Relaxed structures from a DFT study of an O vacancy holding one H in amorphous In-Ga-Zn oxide (In:Ga:Zn = 2:3:1)

They can include metastable forms and reference structures, such as a clean host or a free molecule. Learned potentials proposed many of the starting structures, and made any amorphous part.

A periodic cell (Ga36HIn24O101Zn12, charge +1), relaxed in HSE06:
174
Lattice="13.0269 0 0 0 13.0269 0 0 0 13.0269" pbc="T T T"
O 9.556 1.71 0.078
O 0.732 0.492 0.15
O 6.568 6.281 0.165
Ga 9.491 8.763 0.152
Ga 3.832 9.703 0.153
O 11.201 9.596 0.319
Ga 9.94 0.022 0.595
O 3.156 7.993 0.573
O 5.471 10.642 0.56
O 3.27 0.126 0.71
Ga 1.914 11.896 0.818
O 8.455 12.047 0.931
Ga 4.882 12.369 1.045
In 4.367 3.921 1.144
O 6.029 2.564 1.247
Zn 6.749 9.212 1.221
O 2.5 3.063 1.422
In 9.939 3.368 1.365
Ga 12.612 4.759 1.408
O 0.575 6.364 1.37
O 11.985 2.928 1.522
O 3.277 10.836 1.811
In 12.699 0.949 1.935
O 9.264 8.172 1.883
Ga 6.577 6.193 1.99
In 12.166 10.052 2.104
O 0.521 11.607 2.054
O 10.793 0.271 2.253
O 10.92 5.249 2.313
Zn 3.874 7.457 2.261
O 5.863 7.884 2.385
O 6.033 12.967 2.432
O 8.165 5.476 2.53
Ga 7.575 11.878 2.548
Ga 6.677 1.727 2.744
O 8.573 2.452 2.737
O 5.307 5.011 2.694
Ga 9.643 6.553 2.726
O 0.534 8.846 3.015
O 7.409 10.07 2.997
Ga 1.772 3.03 3.08
O 2.911 6.032 3.11
O 0.508 4.376 3.172
In 2.163 10.145 3.348
O 1.059 1.343 3.39
In 1.022 6.808 3.361
O 10.64 10.341 3.435
Ga 9.084 9.332 3.68
O 3.582 8.664 3.81
Zn 5.586 9.308 3.97
O 8.186 12.794 3.96
In 9.77 1.082 4.062
Ga 4.07 5.036 4.106
O 6.231 2.71 4.223
In 7.962 4.025 4.155
O 3.2 3.397 4.253
In 11.77 4.376 4.288
O 9.684 7.606 4.266
O 11.271 2.371 4.684
O 12.58 6.301 4.827
O 9.822 4.788 4.922
O 1.67 11.126 5.033
In 1.199 0.162 5.15
Zn 11.435 7.849 5.138
O 4.899 10.733 5.098
Zn 11.166 11.143 5.138
O 3.335 0.495 5.158
O 7.186 5.553 5.276
O 1.667 7.441 5.453
Ga 3.48 7.793 5.465
O 8.739 10.015 5.46
O 8.573 2.322 5.565
Ga 3.238 2.256 5.706
O 4.265 5.976 5.68
Ga 4.655 12.409 5.698
O 5.359 8.273 5.816
O 9.978 12.649 5.827
O 12.481 12.495 5.909
O 6.252 0.181 6.035
Zn 8.999 6.299 5.992
O 12.019 9.528 5.983
In 7.973 12.022 6.014
O 1.461 2.052 6.211
In 6.622 2.19 6.272
Ga 6.172 6.619 6.323
In 10.243 3.17 6.44
Ga 0.71 6.184 6.42
In 1.006 9.977 6.623
O 12.222 4.361 6.668
O 4.601 2.601 6.846
O 10.63 7.165 6.81
O 1.865 4.775 6.853
O 3.008 9.091 6.923
Ga 4.929 9.881 6.897
O 7.73 7.457 7.04
Ga 8.011 9.214 6.994
Ga 11.232 0.104 7.107
Ga 0.672 3.371 7.209
O 6.711 10.5 7.198
O 4.338 11.708 7.483
O 9.498 4.655 7.745
O 11.09 1.784 7.75
In 3.624 5.415 7.9
O 5.754 5.814 7.941
In 11.067 8.897 7.871
O 1.294 11.643 7.937
O 0.176 6.779 8.113
O 7.182 2.804 8.212
In 11.253 5.76 8.236
O 8.108 12.659 8.151
O 9.221 9.652 8.34
O 12.923 9.488 8.549
Ga 4.461 2.053 8.643
Ga 3.289 8.063 8.55
Zn 6.128 11.949 8.619
O 11.23 11.929 8.559
Ga 2.955 12.157 8.604
O 2.875 0.998 8.695
O 4.887 8.994 8.692
O 0.472 2.909 8.958
Ga 8.334 4.003 8.983
O 5.578 0.763 9.244
O 3.861 3.711 9.185
Ga 12.932 11.521 9.176
Zn 11.246 2.536 9.519
Ga 6.543 6.407 9.466
In 9.269 11.491 9.458
In 7.6 1.184 9.603
O 10.848 7.479 9.563
Ga 0.381 7.938 9.593
Ga 1.473 1.564 9.71
O 9.302 2.675 9.949
O 2.106 8.636 9.902
O 11.551 4.726 9.999
O 0.376 0.132 10.13
H 4.253 6.585 10.12
O 7.195 8.002 10.076
O 7.804 5.285 10.17
Zn 9.136 8.357 10.217
O 6.627 10.894 10.238
O 3.117 11.41 10.198
Ga 5.824 9.271 10.29
O 4.961 6.094 10.56
Ga 1.924 10.266 10.844
O 10.033 10.094 10.857
O 0.036 10.669 10.868
O 8.553 12.801 10.922
O 1.735 5.359 10.998
In 0.198 3.902 11.059
In 3.462 4.222 11.139
O 11.938 2.193 11.286
O 1.86 2.502 11.261
O 7.15 2.406 11.359
In 11.333 6.356 11.416
O 0.059 7.543 11.363
Ga 12.568 0.569 11.747
O 4.751 8.808 11.711
Ga 8.914 2.753 11.759
Ga 11.478 10.602 11.823
Zn 8.108 5.807 12.136
O 9.566 7.265 12.063
In 7.295 11.565 12.133
O 4.332 2.736 12.308
Zn 4.896 6.963 12.433
O 11.273 12.388 12.419
Ga 5.923 1.837 12.545
O 5.893 0.037 12.638
O 12.316 4.955 12.621
O 2.194 10.464 12.621
O 9.207 4.311 12.683
In 1.665 6.648 12.665
O 7.914 9.581 12.784
O 3.663 5.44 12.914
Zn 2.526 1.729 12.959

A periodic cell (Ga36HIn24O101Zn12, charge +1), relaxed in r2SCAN:
174
Lattice="13.0269 0 0 0 13.0269 0 0 0 13.0269" pbc="T T T"
O 0.764 0.512 0.019
O 9.467 1.749 0.052
O 6.594 6.244 0.212
Ga 9.542 8.748 0.235
Ga 3.963 9.819 0.19
O 11.238 9.632 0.388
O 5.623 10.716 0.539
Ga 9.929 0.075 0.575
O 3.27 0.174 0.684
O 4.023 8.092 0.703
Ga 1.937 11.922 0.853
O 8.464 12.084 0.921
Ga 4.88 12.41 1.052
O 6.047 2.592 1.232
In 4.336 3.9 1.153
In 9.96 3.391 1.294
O 0.592 6.354 1.286
Zn 6.759 9.202 1.306
O 12.058 2.893 1.386
O 2.454 3.037 1.389
Ga 12.641 4.729 1.362
In 12.745 0.905 1.836
O 3.4 10.952 1.801
Ga 6.694 6.22 2.049
O 9.437 8.163 1.965
O 0.464 11.773 1.995
O 10.785 0.34 2.225
O 10.877 5.122 2.154
In 12.338 10.026 2.168
Zn 3.999 7.322 2.358
O 6.031 13.001 2.413
Ga 7.567 11.912 2.531
O 8.274 5.526 2.604
O 6.082 7.878 2.628
Ga 6.714 1.727 2.719
O 8.573 2.508 2.71
O 5.373 5.016 2.692
Ga 9.853 6.568 2.865
O 0.9 8.977 2.932
O 2.895 5.912 3.022
O 7.501 10.129 2.986
Ga 1.735 3.036 3.051
O 0.513 4.41 3.174
In 1.015 6.873 3.258
O 1.049 1.344 3.361
In 2.625 10.22 3.54
O 10.749 10.279 3.501
Ga 9.103 9.352 3.671
O 12.025 6.652 3.891
O 3.558 8.404 3.894
O 8.147 12.943 3.901
In 9.831 1.158 3.989
Ga 4.081 4.985 4.047
In 7.924 4.055 4.125
Zn 5.604 9.175 4.101
O 6.185 2.684 4.208
O 3.211 3.347 4.214
In 11.78 4.528 4.261
O 9.481 7.656 4.392
O 4.641 10.784 4.524
O 11.288 2.499 4.702
O 9.808 4.835 4.938
O 1.579 11.12 5.017
In 1.176 0.144 5.081
Zn 11.429 7.969 5.072
Zn 11.26 11.202 5.122
O 3.341 0.404 5.179
O 1.508 7.028 5.419
O 8.538 2.285 5.52
O 7.116 5.385 5.464
Ga 3.328 7.621 5.542
O 8.65 10.131 5.478
Ga 3.253 2.16 5.617
Ga 4.611 12.187 5.63
O 4.234 5.846 5.686
O 10.039 12.741 5.722
O 5.249 8.229 5.918
In 8.046 12.13 5.91
Zn 9.005 6.357 5.969
O 11.996 9.561 6.023
O 12.507 12.516 5.977
O 6.16 0.053 6.097
O 1.466 2.068 6.111
In 6.595 2.109 6.21
In 10.146 3.205 6.389
Ga 6.202 6.663 6.353
O 12.553 4.649 6.522
O 10.742 7.13 6.732
In 0.985 9.967 6.66
O 4.546 2.655 6.846
Ga 0.896 6.041 6.795
O 2.861 8.944 6.794
O 7.752 7.497 6.994
Ga 7.909 9.28 6.971
Ga 11.214 0.157 7.102
Ga 0.732 3.324 7.183
O 6.421 10.321 7.238
O 2.07 4.677 7.255
Ga 4.64 9.55 7.251
O 4.163 11.471 7.383
In 4.099 4.696 7.567
O 11.087 1.872 7.679
O 9.453 4.668 7.736
In 10.96 8.874 7.866
O 5.658 5.943 7.988
O 1.237 11.603 7.969
O 8.13 12.649 8.048
O 7.081 2.788 8.16
In 11.22 5.786 8.233
O 0.189 6.816 8.275
O 9.123 9.669 8.326
Zn 6.187 11.902 8.397
O 11.149 11.977 8.539
O 2.859 0.968 8.552
O 12.771 9.536 8.606
Ga 2.905 12.102 8.572
Ga 4.492 1.88 8.691
O 0.414 2.807 8.879
Ga 8.207 4.044 8.942
O 4.778 8.751 8.93
O 5.601 0.572 9.17
Ga 12.832 11.495 9.171
O 4.211 3.561 9.313
Zn 11.163 2.539 9.477
O 10.65 7.41 9.521
In 9.214 11.474 9.474
In 7.591 1.161 9.576
Ga 1.465 1.48 9.636
Ga 6.297 6.461 9.63
Ga 0.387 8.075 9.632
O 9.221 2.696 9.861
O 11.494 4.651 9.927
O 2.04 8.917 9.861
O 0.279 0.14 10.043
O 6.855 10.959 10.142
O 7.593 5.263 10.172
O 7.187 7.989 10.171
Ga 5.998 9.393 10.23
Ga 3.624 8.064 10.335
Zn 9.102 8.354 10.298
O 3.008 11.684 10.295
O 4.65 6.442 10.562
O 1.685 5.256 10.735
In 0.186 3.815 10.94
O 10.042 10.084 10.857
Ga 1.872 10.47 10.945
O 13.022 10.751 10.927
O 8.581 12.857 10.922
O 1.883 2.45 11.148
In 3.454 4.26 11.095
O 11.844 2.189 11.245
O 7.109 2.427 11.301
O 12.911 7.551 11.296
In 11.227 6.266 11.37
O 4.612 9.227 11.46
Ga 12.53 0.573 11.69
Ga 8.884 2.774 11.689
H 2.682 7.604 11.764
Ga 11.445 10.619 11.883
Zn 8.093 5.815 12.124
O 9.545 7.264 12.103
In 7.313 11.583 12.173
O 4.31 2.744 12.292
In 1.43 6.486 12.45
O 11.235 12.427 12.413
Ga 5.909 1.865 12.529
O 9.3 4.358 12.527
O 12.473 4.988 12.523
O 5.878 0.066 12.6
Zn 4.859 6.793 12.564
O 2.21 10.423 12.719
O 7.945 9.546 12.846
Zn 2.512 1.734 12.88
O 3.544 5.363 12.921

A periodic cell (Ga36HIn24O101Zn12, charge +1), relaxed in HSE06:
174
Lattice="13.0269 0 0 0 13.0269 0 0 0 13.0269" pbc="T T T"
O 0.755 0.533 0.037
O 9.479 1.75 0.047
O 6.601 6.265 0.224
Ga 9.542 8.75 0.224
Ga 3.962 9.806 0.195
O 11.236 9.638 0.381
O 5.608 10.715 0.544
Ga 9.943 0.084 0.574
O 3.276 0.137 0.683
O 4.066 8.088 0.711
Ga 1.947 11.893 0.874
O 8.473 12.102 0.901
Ga 4.899 12.409 1.043
In 4.345 3.879 1.145
O 6.049 2.589 1.219
In 9.957 3.389 1.292
O 0.603 6.334 1.281
Zn 6.763 9.216 1.312
O 12.038 2.9 1.385
O 2.488 3.008 1.415
Ga 12.62 4.737 1.365
In 12.743 0.916 1.839
O 3.377 10.918 1.817
O 9.434 8.159 1.947
O 0.448 11.767 1.97
Ga 6.668 6.224 2.057
O 10.791 0.355 2.225
O 10.858 5.132 2.169
In 12.342 10.025 2.154
Zn 3.992 7.329 2.367
O 6.055 13.013 2.396
Ga 7.592 11.928 2.516
O 8.24 5.527 2.624
O 6.092 7.887 2.65
Ga 6.721 1.743 2.712
O 8.575 2.521 2.71
O 5.332 5.03 2.679
Ga 9.805 6.564 2.842
O 0.889 8.972 2.924
O 2.875 5.931 3.04
O 7.544 10.15 2.958
Ga 1.732 3.031 3.055
O 0.494 4.382 3.158
In 1.012 6.876 3.255
O 1.036 1.342 3.367
O 10.773 10.269 3.498
In 2.616 10.208 3.555
Ga 9.118 9.364 3.66
O 12.08 6.625 3.937
O 3.551 8.406 3.909
O 8.169 12.947 3.892
In 9.832 1.171 3.985
Ga 4.055 4.99 4.049
In 7.932 4.056 4.143
Zn 5.572 9.16 4.119
O 6.202 2.688 4.208
O 3.2 3.35 4.226
In 11.778 4.533 4.265
O 9.507 7.662 4.366
O 4.634 10.785 4.533
O 11.268 2.515 4.7
O 9.81 4.835 4.947
O 1.564 11.126 5.005
In 1.185 0.151 5.083
Zn 11.438 7.959 5.073
Zn 11.279 11.202 5.122
O 3.345 0.406 5.194
O 1.523 7.018 5.434
O 8.535 2.293 5.519
O 7.122 5.403 5.455
O 8.636 10.141 5.466
Ga 3.256 2.162 5.623
Ga 3.323 7.618 5.555
Ga 4.618 12.188 5.634
O 4.23 5.836 5.689
O 10.049 12.743 5.715
Zn 9.004 6.378 5.948
O 5.23 8.218 5.935
In 8.062 12.139 5.895
O 12.011 9.56 6.028
O 12.514 12.541 5.966
O 6.177 0.053 6.068
O 1.477 2.068 6.126
In 6.599 2.099 6.207
In 10.138 3.206 6.387
Ga 6.202 6.663 6.358
O 12.569 4.645 6.528
O 10.738 7.136 6.737
In 0.987 9.982 6.655
Ga 0.899 6.033 6.799
O 2.853 8.964 6.786
O 4.55 2.654 6.851
O 7.748 7.516 6.968
Ga 7.91 9.296 6.966
Ga 11.221 0.167 7.092
Ga 0.744 3.328 7.193
O 6.413 10.317 7.237
O 2.078 4.681 7.277
Ga 4.633 9.557 7.252
O 4.164 11.48 7.385
In 4.103 4.692 7.571
O 11.07 1.876 7.673
O 9.474 4.651 7.752
In 10.971 8.871 7.861
O 5.653 5.941 7.987
O 1.234 11.6 7.969
O 8.133 12.64 8.036
O 7.106 2.783 8.144
In 11.218 5.791 8.23
O 0.184 6.811 8.272
O 9.144 9.684 8.301
Zn 6.201 11.894 8.406
O 11.163 11.995 8.536
O 2.858 0.966 8.583
O 12.771 9.533 8.604
Ga 2.901 12.103 8.572
Ga 4.485 1.881 8.695
O 0.413 2.806 8.882
Ga 8.212 4.042 8.945
O 4.77 8.768 8.93
O 5.615 0.586 9.145
Ga 12.835 11.496 9.173
O 4.198 3.561 9.317
Zn 11.152 2.554 9.472
O 10.653 7.416 9.51
In 9.232 11.482 9.452
In 7.596 1.161 9.56
Ga 1.454 1.487 9.648
Ga 6.289 6.461 9.629
Ga 0.381 8.071 9.623
O 9.213 2.699 9.876
O 11.498 4.669 9.925
O 2.035 8.886 9.89
O 0.296 0.13 10.062
O 7.581 5.26 10.165
O 7.184 7.991 10.15
Ga 5.993 9.389 10.233
O 6.846 10.952 10.151
Ga 3.633 8.07 10.328
Zn 9.104 8.364 10.289
O 3.003 11.65 10.279
O 4.643 6.463 10.552
O 1.67 5.235 10.778
O 10.045 10.101 10.843
Ga 1.868 10.455 10.95
O 13.021 10.741 10.922
O 8.575 12.849 10.887
In 0.162 3.818 10.96
In 3.421 4.214 11.106
O 11.857 2.184 11.228
O 1.865 2.452 11.161
O 7.102 2.404 11.293
O 12.906 7.545 11.285
In 11.232 6.283 11.355
O 4.607 9.223 11.459
Ga 12.54 0.578 11.696
Ga 8.862 2.768 11.699
H 2.678 7.613 11.827
Ga 11.442 10.627 11.878
Zn 8.09 5.819 12.129
O 9.552 7.269 12.089
In 7.328 11.587 12.159
O 4.299 2.706 12.288
In 1.416 6.5 12.446
O 11.242 12.432 12.409
Ga 5.904 1.851 12.52
O 12.427 4.993 12.528
O 5.893 0.055 12.596
O 9.254 4.34 12.555
Zn 4.857 6.773 12.559
O 2.217 10.418 12.719
O 7.953 9.563 12.844
Zn 2.509 1.713 12.898
O 3.577 5.321 12.904

A periodic cell (Ga36HIn24O101Zn12, charge +1), relaxed in r2SCAN:
174
Lattice="13.0269 0 0 0 13.0269 0 0 0 13.0269" pbc="T T T"
O 9.561 1.724 0.076
O 6.648 6.346 0.129
O 0.717 0.496 0.197
Ga 9.496 8.742 0.178
Ga 3.821 9.771 0.238
O 11.175 9.614 0.359
Ga 9.91 0.025 0.591
O 5.524 10.69 0.567
O 3.277 0.234 0.751
O 2.982 8.189 0.759
Ga 1.91 12.007 0.857
O 8.426 12.035 0.917
In 4.347 4.024 1.142
Ga 4.872 12.418 1.07
O 5.99 2.596 1.241
Zn 6.763 9.193 1.198
O 0.574 6.318 1.349
O 2.481 3.131 1.371
In 9.913 3.409 1.36
Ga 12.654 4.712 1.408
O 11.957 2.909 1.616
O 3.339 10.954 1.835
O 9.259 8.128 1.888
In 12.672 0.93 1.987
Ga 6.645 6.193 1.952
In 12.188 10.036 2.137
O 0.545 11.608 2.111
Zn 3.938 7.402 2.206
O 10.764 0.219 2.255
O 10.946 5.239 2.297
O 5.898 7.871 2.371
O 8.225 5.428 2.486
Ga 7.561 11.854 2.548
O 6.039 12.98 2.453
Ga 6.645 1.75 2.725
O 8.553 2.424 2.726
O 5.429 4.983 2.702
Ga 9.678 6.53 2.754
O 2.997 5.918 2.981
O 7.42 10.036 3.003
Ga 1.828 3.005 3.057
O 0.548 8.82 3.052
O 0.566 4.348 3.182
In 1.099 6.76 3.296
In 2.216 10.095 3.308
O 1.114 1.319 3.365
O 10.622 10.33 3.436
Ga 9.082 9.312 3.72
O 3.621 8.601 3.796
Zn 5.608 9.261 3.973
O 8.21 12.71 3.978
In 9.752 1.051 4.055
In 7.954 4.011 4.143
Ga 4.146 5.005 4.083
O 6.216 2.703 4.235
O 3.253 3.366 4.228
In 11.771 4.294 4.201
O 9.706 7.585 4.296
O 11.3 2.3 4.686
O 12.553 6.252 4.726
O 9.849 4.759 4.909
O 1.753 11.098 5.011
In 1.246 0.113 5.111
O 3.386 0.485 5.107
Zn 11.494 7.815 5.118
O 4.923 10.689 5.089
Zn 11.173 11.135 5.113
O 7.247 5.576 5.247
O 1.747 7.215 5.329
Ga 3.507 7.737 5.464
O 8.765 9.973 5.525
O 8.587 2.297 5.56
Ga 3.266 2.241 5.695
O 4.332 5.934 5.656
Ga 4.679 12.378 5.659
O 5.377 8.248 5.848
O 9.999 12.626 5.833
O 12.027 9.507 5.931
O 12.522 12.426 5.903
O 6.269 0.152 6.043
Zn 9.054 6.274 6.011
In 7.982 11.981 6.024
O 1.486 1.97 6.193
Ga 0.744 5.933 6.206
In 6.631 2.17 6.282
Ga 6.208 6.587 6.329
In 10.267 3.162 6.423
O 12.322 4.348 6.627
In 1.02 10.003 6.605
O 1.951 4.632 6.834
O 10.706 7.152 6.849
O 4.617 2.585 6.854
O 2.951 9.01 6.893
Ga 4.889 9.841 6.916
Ga 7.984 9.175 7.05
Ga 11.273 0.093 7.081
O 7.778 7.411 7.055
Ga 0.713 3.267 7.216
O 6.687 10.457 7.246
O 4.345 11.687 7.45
O 11.143 1.777 7.725
O 9.586 4.677 7.737
In 11.05 8.955 7.828
In 3.685 5.404 7.922
O 5.797 5.751 7.926
O 0.362 6.665 7.936
O 1.328 11.684 7.931
O 8.107 12.654 8.149
O 7.226 2.83 8.203
In 11.371 5.768 8.245
O 9.184 9.581 8.442
H 1.001 6.228 8.524
O 12.917 9.592 8.461
Ga 3.177 7.982 8.619
Zn 6.124 11.945 8.612
O 11.235 11.939 8.561
Ga 2.991 12.161 8.582
O 2.869 0.989 8.688
Ga 4.444 2.054 8.656
O 4.749 8.997 8.715
O 0.444 2.835 8.966
Ga 8.379 4.045 8.959
O 5.582 0.762 9.227
O 3.802 3.684 9.181
Ga 12.947 11.498 9.153
Zn 11.284 2.508 9.501
Ga 6.431 6.355 9.539
In 9.28 11.526 9.468
In 7.601 1.211 9.6
O 11.374 7.637 9.605
Ga 1.474 1.503 9.737
O 9.344 2.694 9.926
O 11.622 4.772 10.012
Ga 0.062 8.458 10.04
O 1.98 8.67 9.954
O 7.88 5.353 10.125
O 7.069 8.011 10.102
O 0.413 0.02 10.206
O 6.592 10.882 10.239
O 3.249 11.429 10.182
Ga 5.7 9.29 10.287
Zn 8.911 8.55 10.373
O 4.917 6.082 10.534
O 0.002 10.434 10.827
O 10.037 10.126 10.868
Ga 2.073 10.304 10.868
O 8.533 12.819 10.941
O 1.727 5.375 11.05
In 0.249 3.87 11.106
In 3.621 4.482 11.089
O 11.918 2.177 11.282
O 1.82 2.427 11.277
O 7.165 2.449 11.347
In 11.399 6.353 11.492
Ga 8.947 2.765 11.736
O 0.053 7.641 11.707
Ga 12.58 0.583 11.783
O 4.654 8.867 11.76
Ga 11.462 10.62 11.874
O 9.584 7.325 11.95
Zn 8.133 5.816 12.067
In 7.229 11.581 12.14
O 4.343 2.89 12.27
Zn 5.016 6.993 12.259
O 11.273 12.394 12.422
Ga 5.901 1.91 12.524
O 5.85 0.102 12.63
O 9.234 4.34 12.643
O 12.237 4.835 12.648
O 2.213 10.604 12.636
In 1.75 6.743 12.713
O 7.921 9.545 12.741
Zn 2.591 1.805 12.924
O 3.708 5.644 12.988

A periodic cell (Ga36HIn24O101Zn12, charge +1), relaxed in HSE06:
174
Lattice="13.0269 0 0 0 13.0269 0 0 0 13.0269" pbc="T T T"
O 9.557 1.712 0.066
O 6.662 6.37 0.135
O 0.716 0.491 0.208
Ga 9.516 8.729 0.191
Ga 3.812 9.759 0.242
O 11.182 9.624 0.356
Ga 9.92 0.023 0.592
O 5.513 10.686 0.572
O 3.284 0.203 0.744
O 2.996 8.161 0.739
Ga 1.914 11.984 0.866
O 8.434 12.037 0.902
In 4.347 4.009 1.136
Ga 4.891 12.419 1.053
O 5.987 2.594 1.224
Zn 6.774 9.208 1.193
O 2.508 3.102 1.396
In 9.92 3.379 1.352
Ga 12.625 4.712 1.406
O 0.569 6.298 1.355
O 11.955 2.901 1.582
O 3.313 10.92 1.841
O 9.287 8.121 1.892
In 12.674 0.935 1.981
Ga 6.625 6.202 1.952
In 12.195 10.03 2.131
O 0.532 11.599 2.094
Zn 3.925 7.405 2.22
O 10.769 0.243 2.251
O 10.921 5.22 2.306
O 5.891 7.884 2.369
O 6.061 12.99 2.43
O 8.191 5.461 2.536
Ga 7.577 11.861 2.538
Ga 6.651 1.764 2.71
O 8.556 2.439 2.721
O 5.396 4.998 2.687
Ga 9.668 6.527 2.77
O 2.973 5.927 2.992
O 0.555 8.814 3.027
O 7.444 10.044 2.988
Ga 1.819 3.002 3.065
O 0.541 4.326 3.174
In 1.083 6.759 3.293
In 2.206 10.085 3.323
O 1.094 1.318 3.372
O 10.648 10.32 3.44
Ga 9.096 9.323 3.722
O 3.61 8.604 3.806
Zn 5.592 9.258 3.976
O 8.23 12.71 3.966
In 9.747 1.062 4.053
In 7.959 4.016 4.149
Ga 4.122 5.01 4.08
O 6.233 2.704 4.224
O 3.241 3.367 4.237
In 11.764 4.305 4.209
O 9.706 7.596 4.299
O 11.276 2.322 4.676
O 12.555 6.25 4.723
O 9.849 4.764 4.918
O 1.71 11.093 5.003
In 1.249 0.114 5.11
O 3.385 0.473 5.113
Zn 11.485 7.805 5.143
O 4.917 10.691 5.096
Zn 11.183 11.131 5.126
O 7.245 5.516 5.321
O 1.75 7.191 5.316
Ga 3.498 7.732 5.467
O 8.757 9.995 5.514
O 8.586 2.304 5.55
O 4.332 5.938 5.646
Ga 3.271 2.231 5.691
Ga 4.689 12.379 5.667
O 10.005 12.633 5.829
O 5.36 8.247 5.853
O 12.524 12.45 5.901
O 6.283 0.154 6.018
Zn 9.045 6.266 6.035
O 12.026 9.5 5.96
In 7.993 11.993 6.015
O 1.497 1.963 6.195
Ga 0.756 5.916 6.196
In 6.635 2.169 6.27
Ga 6.2 6.589 6.332
In 10.255 3.166 6.416
O 12.343 4.346 6.619
In 1.01 10.018 6.619
O 4.625 2.556 6.848
O 1.962 4.626 6.843
O 10.704 7.141 6.874
O 2.927 9.01 6.887
Ga 4.892 9.843 6.912
O 7.768 7.437 7.025
Ga 7.994 9.194 7.043
Ga 11.275 0.111 7.07
Ga 0.727 3.262 7.216
O 6.686 10.46 7.239
O 4.345 11.692 7.45
O 11.129 1.792 7.712
O 9.615 4.662 7.756
In 3.676 5.415 7.936
O 5.774 5.781 7.936
O 0.366 6.661 7.907
In 11.058 8.928 7.857
O 1.33 11.686 7.936
O 8.112 12.649 8.138
O 7.259 2.822 8.183
In 11.401 5.752 8.238
O 9.202 9.599 8.424
H 1.011 6.249 8.499
O 12.905 9.617 8.471
Ga 3.165 7.999 8.605
Zn 6.135 11.937 8.618
O 11.246 11.984 8.567
Ga 2.992 12.169 8.58
O 2.871 0.994 8.706
Ga 4.442 2.055 8.652
O 4.731 9.013 8.709
O 0.447 2.827 8.959
Ga 8.389 4.041 8.963
O 5.594 0.771 9.209
O 3.817 3.691 9.181
Ga 12.947 11.509 9.154
In 9.308 11.541 9.439
Zn 11.28 2.506 9.498
In 7.604 1.21 9.58
Ga 6.419 6.347 9.552
O 11.43 7.632 9.605
Ga 1.47 1.506 9.745
O 9.341 2.695 9.939
O 1.978 8.693 9.94
O 11.646 4.791 10.013
O 7.864 5.341 10.124
O 7.044 8.012 10.1
Ga 0.076 8.48 10.056
O 0.419 0.019 10.213
O 3.237 11.443 10.178
Ga 5.674 9.289 10.286
O 6.572 10.873 10.254
Zn 8.85 8.603 10.435
O 4.912 6.065 10.546
O 10.049 10.143 10.843
O 0.002 10.442 10.833
Ga 2.075 10.316 10.868
O 8.525 12.806 10.903
In 0.237 3.866 11.122
In 3.62 4.476 11.092
O 1.728 5.347 11.091
O 11.93 2.17 11.272
O 1.797 2.416 11.291
O 7.156 2.426 11.333
In 11.431 6.378 11.477
Ga 8.924 2.755 11.741
O 0.082 7.643 11.713
Ga 12.594 0.585 11.788
O 4.652 8.864 11.765
O 9.609 7.328 11.949
Ga 11.458 10.63 11.871
Zn 8.145 5.814 12.072
In 7.242 11.588 12.123
O 4.335 2.879 12.263
Zn 5.011 6.983 12.263
O 11.278 12.399 12.421
Ga 5.892 1.905 12.511
O 5.864 0.097 12.62
O 12.219 4.85 12.644
O 2.218 10.598 12.632
O 9.191 4.312 12.673
In 1.751 6.72 12.732
O 7.952 9.546 12.73
Zn 2.588 1.79 12.935
O 3.714 5.62 12.992
